Relaxed crystal structures

Na2LiCu(CO3)(PO4) (P21/m), relaxed in r2SCAN+U:
{"group": "P2_1/m", "cell": {"a": 4.971, "b": 6.521, "c": 8.849, "beta": 87.83}, "sites": [["Na", "4f", 0.2578, 0.011, 0.2473], ["Li", "2e", 0.2657, 0.25, 0.8801], ["Cu", "2e", 0.7275, 0.25, 0.3601], ["C", "2e", 0.7573, 0.25, 0.0438], ["P", "2e", 0.1594, 0.25, 0.5855], ["O", "2e", 0.3061, 0.25, 0.4317], ["O", "2e", 0.5907, 0.25, 0.1603], ["O", "2e", 0.6522, 0.25, 0.9134], ["O", "2e", 0.8509, 0.25, 0.562], ["O", "2e", 1.0115, 0.25, 0.0593], ["O", "4f", 0.2245, 0.0627, 0.686]]}

Li3Cu(CO3)(PO4) (P21/m), relaxed in r2SCAN+U:
{"group": "P2_1/m", "cell": {"a": 5.059, "b": 6.128, "c": 8.471, "beta": 102.22}, "sites": [["Li", "2e", 0.1683, 0.25, 0.0802], ["Li", "4f", 0.2446, 0.5085, 0.7168], ["Cu", "2e", 0.7606, 0.25, 0.6842], ["C", "2e", 0.5934, 0.25, 0.9806], ["P", "2e", 0.2868, 0.25, 0.41], ["O", "2e", 0.1914, 0.25, 0.5678], ["O", "2e", 0.3616, 0.25, 0.8846], ["O", "2e", 0.6003, 0.25, 0.4463], ["O", "2e", 0.6075, 0.25, 0.1333], ["O", "2e", 0.8143, 0.25, 0.9264], ["O", "4f", 0.1717, 0.0561, 0.298]]}

Li6Cu9(PO4)8 (P-1), relaxed in r2SCAN+U:
{"group": "P-1", "cell": {"a": 8.668, "b": 8.697, "c": 8.876, "alpha": 111.57, "beta": 99.21, "gamma": 103.4}, "sites": [["Li", "2i", 0.1469, 0.4024, 0.0183], ["Li", "2i", 0.1795, 0.199, 0.6523], ["Li", "2i", 0.4563, 0.7992, 0.7322], ["Cu", "1a", 0, 0, 0], ["Cu", "1e", 0.5, 0.5, 0], ["Cu", "1f", 0.5, 0, 0.5], ["Cu", "2i", 0.1601, 0.8093, 0.5629], ["Cu", "2i", 0.2131, 0.3716, 0.4281], ["Cu", "2i", 0.2921, 0.7771, 0.0614], ["P", "2i", 0.0906, 0.5418, 0.7185], ["P", "2i", 0.1586, 0.9488, 0.2834], ["P", "2i", 0.3412, 0.1189, 0.9133], ["P", "2i", 0.4602, 0.6153, 0.347], ["O", "2i", 0.0549, 0.3547, 0.5748], ["O", "2i", 0.0701, 0.4184, 0.2664], ["O", "2i", 0.082, 0.7683, 0.1323], ["O", "2i", 0.0888, 0.0817, 0.2454], ["O", "2i", 0.1264, 0.9548, 0.4491], ["O", "2i", 0.1792, 0.5445, 0.8832], ["O", "2i", 0.2218, 0.0183, 0.98], ["O", "2i", 0.2092, 0.666, 0.6713], ["O", "2i", 0.2932, 0.2785, 0.907], ["O", "2i", 0.342, 0.0021, 0.7338], ["O", "2i", 0.3506, 0.327, 0.5962], ["O", "2i", 0.3473, 0.9857, 0.2952], ["O", "2i", 0.3915, 0.4328, 0.3382], ["O", "2i", 0.3986, 0.7553, 0.4647], ["O", "2i", 0.4031, 0.6083, 0.1689], ["O", "2i", 0.4823, 0.8156, 0.971]]}

LiCuPO4 (I-4), relaxed in r2SCAN+U:
{"group": "I-4", "cell": {"a": 4.953, "c": 6.534}, "sites": [["Li", "2a", 0, 0, 0], ["Cu", "2b", 0, 0, 0.5], ["P", "2c", 0, 0.5, 0.25], ["O", "8g", 0.1803, 0.3157, 0.3828]]}

Li5Cu6(P2O7)4 (P-1), relaxed in r2SCAN+U:
{"group": "P-1", "cell": {"a": 6.202, "b": 8.31, "c": 10.122, "alpha": 104.58, "beta": 90.86, "gamma": 93.01}, "sites": [["Li", "1a", 0, 0, 0], ["Li", "2i", 0.4017, 0.885, 0.3766], ["Li", "2i", 0.4844, 0.3457, 0.8874], ["Cu", "1b", 0, 0, 0.5], ["Cu", "1d", 0.5, 0, 0], ["Cu", "2i", 0.1457, 0.6104, 0.4394], ["Cu", "2i", 0.1941, 0.6204, 0.855], ["P", "2i", 0.0303, 0.7311, 0.1807], ["P", "2i", 0.2311, 0.9762, 0.7634], ["P", "2i", 0.3103, 0.3091, 0.183], ["P", "2i", 0.3469, 0.2876, 0.4745], ["O", "2i", 0.0411, 0.0908, 0.8364], ["O", "2i", 0.1042, 0.3982, 0.2216], ["O", "2i", 0.1092, 0.7735, 0.331], ["O", "2i", 0.1496, 0.8842, 0.6213], ["O", "2i", 0.167, 0.4101, 0.515], ["O", "2i", 0.1747, 0.3821, 0.8462], ["O", "2i", 0.2071, 0.6856, 0.0815], ["O", "2i", 0.2482, 0.8613, 0.8615], ["O", "2i", 0.2797, 0.107, 0.4706], ["O", "2i", 0.268, 0.1345, 0.092], ["O", "2i", 0.4202, 0.2934, 0.3254], ["O", "2i", 0.4305, 0.09, 0.7718], ["O", "2i", 0.456, 0.6616, 0.4317], ["O", "2i", 0.4823, 0.4076, 0.1245]]}

Na3Cu(CO3)(PO4) (P21/m), relaxed in r2SCAN+U:
{"group": "P2_1/m", "cell": {"a": 5.124, "b": 6.45, "c": 8.995, "beta": 91.21}, "sites": [["Na", "2e", 0.2237, 0.25, 0.0896], ["Na", "4f", 0.2434, 0.4993, 0.7389], ["Cu", "2e", 0.7727, 0.25, 0.6431], ["C", "2e", 0.7178, 0.25, 0.9404], ["P", "2e", 0.3181, 0.25, 0.4195], ["O", "2e", 0.1845, 0.25, 0.5684], ["O", "2e", 0.4861, 0.25, 0.8864], ["O", "2e", 0.6204, 0.25, 0.4437], ["O", "2e", 0.7628, 0.25, 0.0815], ["O", "2e", 0.9165, 0.25, 0.8523], ["O", "4f", 0.2448, 0.06, 0.3214]]}

Na3Mg(CO3)(PO4) (P21/m), relaxed in r2SCAN+U:
{"group": "P2_1/m", "cell": {"a": 5.126, "b": 6.605, "c": 8.805, "beta": 90.31}, "sites": [["Na", "2e", 0.2367, 0.25, 0.0814], ["Na", "4f", 0.2517, 0.505, 0.7349], ["Mg", "2e", 0.7834, 0.25, 0.6467], ["C", "2e", 0.7311, 0.25, 0.936], ["P", "2e", 0.2939, 0.25, 0.415], ["O", "2e", 0.1503, 0.25, 0.5674], ["O", "2e", 0.5266, 0.25, 0.8498], ["O", "2e", 0.5915, 0.25, 0.4467], ["O", "2e", 0.7101, 0.25, 0.0811], ["O", "2e", 0.9575, 0.25, 0.8728], ["O", "4f", 0.223, 0.0623, 0.3189]]}

Na4CuO3 (Cc), relaxed in r2SCAN+U:
{"group": "Cc", "cell": {"a": 11.065, "b": 5.687, "c": 8.028, "beta": 114.05}, "sites": [["Na", "4a", 0, 0.1555, 0], ["Na", "4a", 0.0978, 0.2831, 0.7209], ["Na", "4a", 0.1747, 0.1682, 0.404], ["Na", "4a", 0.4032, 0.1508, 0.8115], ["Cu", "4a", 0.2695, 0.3569, 0.1218], ["O", "4a", 0.1025, 0.4924, 0.98], ["O", "4a", 0.2203, 0.0517, 0.1627], ["O", "4a", 0.4355, 0.4942, 0.2089]]}

Na2CuP2O7 (C2/c), relaxed in r2SCAN+U:
{"group": "C2/c", "cell": {"a": 14.602, "b": 5.741, "c": 8.003, "beta": 114.71}, "sites": [["Na", "8f", 0.2293, 0.1394, 0.2984], ["Cu", "4a", 0, 0, 0], ["P", "8f", 0.1053, 0.3424, 0.8446], ["O", "4e", 0, 0.5174, 0.25], ["O", "8f", 0.1017, 0.2166, 0.0102], ["O", "8f", 0.1086, 0.1684, 0.7006], ["O", "8f", 0.1892, 0.4838, 0.3984]]}

Na2Cu(CO3)2 (P21/c), relaxed in r2SCAN+U:
{"group": "P2_1/c", "cell": {"a": 5.64, "b": 8.079, "c": 6.152, "beta": 115.24}, "sites": [["Na", "4e", 0.3644, 0.0919, 0.6832], ["Cu", "2a", 0, 0, 0], ["C", "4e", 0.1907, 0.7326, 0.8698], ["O", "4e", 0.0247, 0.2233, 0.1201], ["O", "4e", 0.2144, 0.5762, 0.8271], ["O", "4e", 0.3736, 0.6663, 0.404]]}

Cu9(PO4)8 (P-1), relaxed in r2SCAN+U:
{"group": "P-1", "cell": {"a": 8.657, "b": 8.834, "c": 8.991, "alpha": 112.46, "beta": 98.34, "gamma": 106.42}, "sites": [["Cu", "1a", 0, 0, 0], ["Cu", "1e", 0.5, 0.5, 0], ["Cu", "1f", 0.5, 0, 0.5], ["Cu", "2i", 0.1535, 0.8094, 0.5546], ["Cu", "2i", 0.2136, 0.3673, 0.4291], ["Cu", "2i", 0.2866, 0.7756, 0.0696], ["P", "2i", 0.0903, 0.5701, 0.7162], ["P", "2i", 0.1475, 0.9258, 0.2733], ["P", "2i", 0.3406, 0.1206, 0.8983], ["P", "2i", 0.4689, 0.6246, 0.3506], ["O", "2i", 0.0487, 0.3823, 0.5674], ["O", "2i", 0.0693, 0.3957, 0.2676], ["O", "2i", 0.0817, 0.7458, 0.1136], ["O", "2i", 0.0903, 0.0607, 0.2393], ["O", "2i", 0.101, 0.9184, 0.4266], ["O", "2i", 0.1908, 0.5702, 0.8709], ["O", "2i", 0.2169, 0.0148, 0.9591], ["O", "2i", 0.2165, 0.703, 0.6771], ["O", "2i", 0.3158, 0.0236, 0.7047], ["O", "2i", 0.3169, 0.2976, 0.9357], ["O", "2i", 0.3404, 0.3174, 0.5824], ["O", "2i", 0.3413, 0.965, 0.2879], ["O", "2i", 0.3944, 0.4446, 0.3484], ["O", "2i", 0.3977, 0.759, 0.4501], ["O", "2i", 0.4243, 0.615, 0.1723], ["O", "2i", 0.4789, 0.8428, 0.0098]]}

NaLi2Cu(CO3)(PO4) (P21/m), relaxed in r2SCAN+U:
{"group": "P2_1/m", "cell": {"a": 5.099, "b": 6.192, "c": 8.635, "beta": 94.86}, "sites": [["Na", "2e", 0.1813, 0.25, 0.0921], ["Li", "4f", 0.2528, 0.5095, 0.7289], ["Cu", "2e", 0.7775, 0.25, 0.652], ["C", "2e", 0.6644, 0.25, 0.9607], ["P", "2e", 0.3001, 0.25, 0.4272], ["O", "2e", 0.2164, 0.25, 0.5922], ["O", "2e", 0.4364, 0.25, 0.889], ["O", "2e", 0.6065, 0.25, 0.4325], ["O", "2e", 0.698, 0.25, 0.1111], ["O", "2e", 0.8723, 0.25, 0.8838], ["O", "4f", 0.1887, 0.0566, 0.3297]]}

Na2LiMg(CO3)(PO4) (P21/m), relaxed in r2SCAN+U:
{"group": "P2_1/m", "cell": {"a": 4.996, "b": 6.497, "c": 8.947, "beta": 86.67}, "sites": [["Li", "2e", 0.2354, 0.25, 0.1201], ["Na", "4f", 0.256, 0.4875, 0.7606], ["Mg", "2e", 0.8045, 0.25, 0.6299], ["C", "2e", 0.756, 0.25, 0.9568], ["P", "2e", 0.3427, 0.25, 0.4127], ["O", "2e", 0.1936, 0.25, 0.5681], ["O", "2e", 0.5012, 0.25, 0.9426], ["O", "2e", 0.6465, 0.25, 0.4331], ["O", "2e", 0.8532, 0.25, 0.0873], ["O", "2e", 0.9217, 0.25, 0.8415], ["O", "4f", 0.2731, 0.0595, 0.3186]]}

Na4ZnO3 (Cc), relaxed in r2SCAN+U:
{"group": "Cc", "cell": {"a": 11.034, "b": 5.768, "c": 8.041, "beta": 113.5}, "sites": [["Na", "4a", 0, 0.1613, 0], ["Na", "4a", 0.0924, 0.2829, 0.7123], ["Na", "4a", 0.1729, 0.1586, 0.4065], ["Na", "4a", 0.404, 0.1551, 0.8052], ["Zn", "4a", 0.2659, 0.3521, 0.1196], ["O", "4a", 0.1024, 0.4995, 0.9706], ["O", "4a", 0.2221, 0.0462, 0.1698], ["O", "4a", 0.4334, 0.4901, 0.2076]]}
